Relaxed point defects in Ba3As2Se6 (R3c)

Each is one defect in a periodic cell, named by the atoms that it adds and removes. Nearby atoms may have rearranged, and its site needn't be the most stable one. Unless it was free, the lattice is the bulk crystal's, which may come from another functional.

Zr in place of one As atom (As11Ba18Se36Zr, charge +1), relaxed in r2SCAN+rVV10:
66
Lattice="6.1125 10.5872 0 12.225 0 0 0 0 -15.8104" pbc="T T T"
As 6.112 3.531 -15.525
Se 10.905 5.282 -14.93
Se 14.416 6.792 -14.935
Se 11.359 9.075 -14.945
Ba 13.753 3.595 -14.505
Ba 8.479 7.455 -14.507
Ba 14.451 10.096 -14.499
Se 2.064 0.222 -14.097
Se 11.002 1.667 -14.088
Se 5.288 8.69 -14.084
As 12.227 7.056 -13.884
As 0.008 0 -12.821
Se 7.476 1.807 -12.309
Se 3.934 3.211 -12.302
Se 6.928 5.573 -12.296
Ba 9.911 4.032 -11.927
Ba 16 6.569 -11.93
Ba 10.764 10.584 -11.938
Se 13.082 5.088 -11.38
Se 10.095 7.307 -11.382
Se 13.504 8.784 -11.394
As 6.115 3.527 -11.248
As 12.228 7.062 -10.271
Se 11.41 2.023 -9.739
Se 16.988 8.856 -9.724
Se 8.281 10.28 -9.729
Ba 8.429 0.489 -9.283
Ba 2.327 3.04 -9.277
Ba 7.589 7.038 -9.276
Se 5.267 1.553 -8.779
Se 8.249 3.772 -8.786
Se 4.834 5.249 -8.772
As 6.115 10.586 -8.672
As 6.118 3.523 -7.662
Se 13.571 5.323 -7.05
Se 10.041 6.759 -7.043
Se 13.056 9.099 -7.039
Ba 10.751 3.541 -6.68
Ba 16.01 7.545 -6.677
Ba 9.903 10.101 -6.677
Se 10.092 0.252 -6.132
Se 1.279 1.726 -6.144
Se 6.963 8.618 -6.13
As 12.226 7.059 -6.005
As 12.224 0.007 -5.035
Se 4.762 1.787 -4.413
Se 8.293 3.227 -4.412
Se 5.28 5.559 -4.419
Ba 14.524 4.006 -4.003
Ba 8.431 6.584 -4.004
Ba 13.718 10.563 -3.998
Se 11.365 5.088 -3.507
Se 14.358 7.29 -3.516
Se 10.951 8.785 -3.504
As 6.114 3.527 -3.375
As 12.226 7.053 -2.395
Se 13.086 2.095 -1.576
Se 7.495 8.785 -1.567
Se 16.086 10.285 -1.564
Ba 3.854 0.494 -1.433
Ba 9.856 3.1 -1.432
Ba 4.608 7.002 -1.438
Se 6.978 1.567 -0.821
Se 3.986 3.756 -0.835
Se 7.372 5.263 -0.843
Zr 0.002 0 -0.402

Zr in place of one As atom (As11Ba18Se36Zr, charge -1), relaxed in r2SCAN+rVV10:
66
Lattice="6.1125 10.5872 0 12.225 0 0 0 0 -15.8104" pbc="T T T"
As 6.101 3.527 -15.536
Se 10.903 5.4 -14.996
Se 14.405 6.79 -14.974
Se 11.411 9.133 -14.958
Ba 13.636 3.549 -14.53
Ba 8.43 7.564 -14.518
Ba 14.544 10.161 -14.519
Se 10.841 1.768 -14.366
Se 5.264 8.634 -14.191
Se 2.032 0.301 -14.148
As 12.234 7.104 -13.93
As 6.717 9.718 -12.47
Se 7.431 1.749 -12.259
Se 3.919 3.21 -12.316
Se 6.949 5.521 -12.318
Ba 9.94 3.932 -12.114
Ba 16.022 6.588 -12.037
Ba 10.698 10.55 -12.016
Se 13.109 5.073 -11.425
Se 10.132 7.273 -11.408
Se 13.502 8.78 -11.368
As 6.096 3.522 -11.262
As 12.24 7.023 -10.284
Se 16.984 8.892 -9.722
Se 11.366 2.094 -9.635
Se 8.305 10.385 -9.649
Ba 7.594 7.104 -9.417
Ba 8.407 0.516 -9.274
Ba 2.323 3.097 -9.283
Se 8.232 3.813 -8.786
Se 4.833 5.31 -8.795
Se 5.249 1.596 -8.726
As 12.204 0.049 -8.645
As 6.111 3.589 -7.655
Se 13.547 5.339 -7.017
Se 9.998 6.802 -7.023
Se 13.049 9.125 -7.014
Ba 16.008 7.559 -6.665
Ba 10.71 3.576 -6.645
Ba 9.89 10.14 -6.625
Se 10.07 0.262 -6.103
Se 1.247 1.757 -6.104
Se 6.957 8.643 -6.115
As 12.192 7.087 -5.992
As 12.207 0.018 -4.997
Se 4.738 1.809 -4.383
Se 8.24 3.265 -4.431
Se 5.249 5.583 -4.4
Ba 7.604 0.004 -3.934
Ba 14.498 4.011 -3.929
Ba 8.386 6.654 -3.911
Se 11.327 5.133 -3.506
Se 14.343 7.295 -3.507
Se 10.948 8.827 -3.494
As 6.088 3.551 -3.345
As 12.212 7.083 -2.385
Se 16.09 10.268 -1.658
Se 13.09 2.086 -1.642
Se 7.442 8.866 -1.577
Ba 3.773 0.494 -1.377
Ba 9.868 3.076 -1.394
Ba 4.64 7.066 -1.384
Se 6.939 1.566 -0.854
Se 3.961 3.782 -0.804
Se 7.373 5.263 -0.825
Zr 12.122 0.105 -0.222

Zr in place of one As atom (As11Ba18Se36Zr, atomic moments summing to 0.5 μB), loosely relaxed in r2SCAN+rVV10:
66
Lattice="6.1125 10.5872 0 12.225 0 0 0 0 -15.8104" pbc="T T T"
As 6.11 3.548 -15.53
Se 10.889 5.269 -14.951
Se 14.418 6.721 -14.953
Se 11.419 9.014 -14.988
Ba 13.75 3.502 -14.503
Ba 8.481 7.54 -14.515
Ba 14.48 10.073 -14.527
Se 2.133 0.277 -14.344
Se 10.92 1.707 -14.157
Se 5.284 8.663 -14.112
As 12.249 7.009 -13.918
As 17.666 10.553 -12.594
Se 7.435 1.79 -12.321
Se 3.915 3.246 -12.27
Se 6.916 5.575 -12.307
Ba 4.541 0.01 -12.102
Ba 9.89 4.025 -11.987
Ba 15.98 6.577 -11.971
Se 13.065 5.08 -11.357
Se 10.078 7.298 -11.406
Se 13.465 8.792 -11.425
As 6.111 3.527 -11.253
As 12.206 7.072 -10.287
Se 11.435 2.001 -9.776
Se 17.024 8.802 -9.691
Se 8.331 10.279 -9.654
Ba 8.442 0.467 -9.337
Ba 2.347 3.042 -9.267
Ba 7.611 7.028 -9.277
Se 5.286 1.554 -8.77
Se 8.281 3.755 -8.805
Se 4.858 5.248 -8.746
As 6.136 10.578 -8.669
As 6.152 3.514 -7.66
Se 13.582 5.332 -7.038
Se 10.052 6.776 -7.024
Se 13.09 9.111 -7.013
Ba 10.758 3.551 -6.68
Ba 16.035 7.542 -6.647
Ba 9.931 10.118 -6.639
Se 10.1 0.257 -6.131
Se 1.284 1.743 -6.142
Se 6.983 8.634 -6.11
As 12.245 7.071 -5.988
As 12.23 0.023 -5.024
Se 4.788 1.792 -4.395
Se 8.308 3.238 -4.408
Se 5.303 5.565 -4.407
Ba 2.318 3.999 -3.972
Ba 8.447 6.598 -3.97
Ba 13.763 10.57 -3.93
Se 11.373 5.092 -3.509
Se 14.38 7.283 -3.513
Se 10.981 8.801 -3.48
As 6.131 3.533 -3.356
As 12.243 7.049 -2.391
Se 13.08 2.097 -1.624
Se 7.495 8.79 -1.614
Se 16.13 10.286 -1.525
Ba 3.87 0.501 -1.369
Ba 9.871 3.069 -1.421
Ba 4.625 7.046 -1.417
Se 6.984 1.576 -0.81
Se 3.992 3.786 -0.847
Se 7.384 5.277 -0.829
Zr 0.112 0.016 -0.314

Zr in place of one As atom (As11Ba18Se36Zr, charge +1), relaxed in HSE06:
66
Lattice="6.1125 10.5872 0 12.225 0 0 0 0 -15.8104" pbc="T T T"
As 6.112 3.534 -15.538
Se 10.921 5.281 -14.909
Se 14.405 6.808 -14.913
Se 11.352 9.058 -14.925
Ba 13.771 3.599 -14.523
Ba 8.475 7.434 -14.532
Ba 14.437 10.113 -14.522
Se 2.044 0.209 -14.092
Se 11.024 1.655 -14.078
Se 5.288 8.71 -14.079
As 12.226 7.054 -13.873
As 6.121 10.583 -12.823
Se 7.462 1.813 -12.291
Se 3.942 3.221 -12.282
Se 6.931 5.561 -12.277
Ba 9.916 4.029 -11.931
Ba 15.999 6.573 -11.93
Ba 10.759 10.586 -11.945
Se 13.085 5.107 -11.382
Se 10.107 7.299 -11.389
Se 13.487 8.778 -11.406
As 6.114 3.529 -11.237
As 12.226 7.065 -10.284
Se 11.409 2.007 -9.724
Se 17.001 8.858 -9.707
Se 8.269 10.29 -9.71
Ba 8.426 0.478 -9.294
Ba 2.324 3.051 -9.286
Ba 7.598 7.034 -9.281
Se 5.268 1.569 -8.785
Se 8.234 3.76 -8.795
Se 4.85 5.24 -8.773
As 6.114 10.584 -8.662
As 6.119 3.52 -7.675
Se 13.558 5.329 -7.031
Se 10.047 6.769 -7.022
Se 13.061 9.085 -7.018
Ba 10.742 3.544 -6.7
Ba 16.02 7.538 -6.693
Ba 9.905 10.109 -6.688
Se 1.262 1.72 -6.154
Se 10.104 0.244 -6.137
Se 6.967 8.636 -6.131
As 12.224 7.059 -5.995
As 12.224 0.009 -5.049
Se 4.777 1.789 -4.396
Se 8.278 3.238 -4.395
Se 5.281 5.542 -4.403
Ba 14.519 3.996 -4.014
Ba 8.43 6.599 -4.014
Ba 13.728 10.556 -4.005
Se 11.365 5.105 -3.52
Se 14.343 7.276 -3.531
Se 10.97 8.777 -3.509
As 6.112 3.526 -3.363
As 12.228 7.05 -2.411
Se 13.081 2.08 -1.558
Se 7.484 8.8 -1.556
Se 16.101 10.289 -1.55
Ba 3.856 0.491 -1.453
Ba 4.604 7.008 -1.46
Ba 9.86 3.103 -1.446
Se 7.354 5.253 -0.858
Se 6.976 1.587 -0.829
Se 4.003 3.752 -0.846
Zr 0.002 -0.001 -0.381

Zr in place of one As atom (As11Ba18Se36Zr, atomic moments summing to 0.5 μB), loosely relaxed in HSE06:
66
Lattice="6.1125 10.5872 0 12.225 0 0 0 0 -15.8104" pbc="T T T"
As 6.11 3.549 -15.545
Se 11.415 8.995 -14.969
Se 10.906 5.266 -14.931
Se 14.409 6.734 -14.926
Ba 14.479 10.09 -14.555
Ba 13.774 3.498 -14.527
Ba 8.481 7.527 -14.547
Se 2.134 0.272 -14.337
Se 10.95 1.696 -14.133
Se 5.3 8.687 -14.096
As 12.246 7.005 -13.902
As 17.673 10.551 -12.593
Se 7.426 1.803 -12.304
Se 3.924 3.253 -12.25
Se 6.918 5.564 -12.283
Ba 4.545 0.014 -12.105
Ba 9.896 4.032 -11.989
Ba 15.979 6.584 -11.966
Se 13.069 5.102 -11.354
Se 10.089 7.294 -11.409
Se 13.452 8.787 -11.437
As 6.111 3.53 -11.237
As 12.206 7.079 -10.298
Se 11.425 1.981 -9.749
Se 17.034 8.817 -9.669
Se 8.311 10.288 -9.649
Ba 8.427 0.455 -9.342
Ba 2.34 3.053 -9.274
Ba 7.621 7.023 -9.282
Se 5.283 1.569 -8.78
Se 8.258 3.742 -8.809
Se 4.875 5.236 -8.742
As 6.138 10.578 -8.647
As 6.148 3.507 -7.666
Se 13.568 5.335 -7.022
Se 10.059 6.785 -7.007
Se 13.093 9.096 -6.99
Ba 10.748 3.552 -6.698
Ba 16.043 7.534 -6.659
Ba 9.934 10.124 -6.655
Se 10.113 0.247 -6.13
Se 1.268 1.735 -6.149
Se 6.987 8.65 -6.11
As 12.242 7.068 -5.979
As 12.232 0.022 -5.034
Se 4.803 1.795 -4.388
Se 8.294 3.245 -4.391
Se 5.301 5.548 -4.395
Ba 2.313 3.989 -3.986
Ba 8.443 6.61 -3.979
Ba 13.77 10.56 -3.938
Se 11.37 5.109 -3.522
Se 14.36 7.268 -3.529
Se 10.999 8.79 -3.491
As 6.128 3.531 -3.348
As 12.242 7.046 -2.407
Se 13.065 2.09 -1.627
Se 7.472 8.791 -1.623
Se 16.139 10.293 -1.536
Ba 3.857 0.49 -1.382
Ba 9.878 3.064 -1.426
Ba 4.62 7.066 -1.438
Se 4.01 3.786 -0.859
Se 6.981 1.592 -0.817
Se 7.366 5.27 -0.84
Zr 0.117 0.018 -0.31

Zr in place of one As atom (As11Ba18Se36Zr, charge -1), relaxed in HSE06:
66
Lattice="6.1125 10.5872 0 12.225 0 0 0 0 -15.8104" pbc="T T T"
As 6.102 3.533 -15.555
Se 10.913 5.402 -14.966
Se 14.4 6.808 -14.951
Se 11.407 9.118 -14.935
Ba 13.644 3.551 -14.548
Ba 8.417 7.565 -14.534
Ba 14.533 10.179 -14.537
Se 10.845 1.767 -14.383
Se 2.022 0.301 -14.156
Se 5.273 8.646 -14.192
As 12.239 7.105 -13.916
As 6.727 9.71 -12.503
Se 3.926 3.217 -12.291
Se 6.943 5.51 -12.304
Se 7.415 1.757 -12.246
Ba 9.94 3.928 -12.126
Ba 16.017 6.593 -12.046
Ba 10.691 10.547 -12.028
Se 13.111 5.089 -11.426
Se 10.144 7.267 -11.419
Se 13.486 8.777 -11.38
As 6.095 3.522 -11.247
As 12.241 7.027 -10.301
Se 17.005 8.895 -9.705
Se 11.366 2.077 -9.621
Se 8.287 10.383 -9.641
Ba 7.605 7.098 -9.428
Ba 8.402 0.503 -9.286
Ba 2.32 3.099 -9.293
Se 8.22 3.797 -8.795
Se 4.85 5.298 -8.792
Se 5.251 1.613 -8.728
As 12.205 0.047 -8.633
As 6.115 3.586 -7.665
Se 13.533 5.343 -7.001
Se 10.012 6.816 -6.997
Se 13.053 9.111 -6.992
Ba 10.701 3.58 -6.657
Ba 16.014 7.553 -6.677
Ba 9.891 10.153 -6.636
Se 10.082 0.254 -6.11
Se 1.23 1.752 -6.11
Se 6.958 8.664 -6.108
As 12.197 7.086 -5.976
As 12.203 0.025 -5.008
Se 4.746 1.811 -4.362
Se 8.235 3.269 -4.404
Se 5.249 5.57 -4.38
Ba 14.493 4.004 -3.939
Ba 8.386 6.661 -3.918
Ba 13.726 10.585 -3.94
Se 11.324 5.142 -3.509
Se 14.334 7.283 -3.512
Se 10.966 8.817 -3.495
As 6.088 3.55 -3.338
As 12.214 7.076 -2.402
Se 13.091 2.079 -1.632
Se 7.43 8.865 -1.569
Se 16.092 10.274 -1.638
Ba 3.766 0.479 -1.387
Ba 9.876 3.08 -1.391
Ba 4.637 7.076 -1.392
Se 6.937 1.583 -0.859
Se 3.974 3.771 -0.814
Se 7.361 5.258 -0.838
Zr 12.125 0.107 -0.224
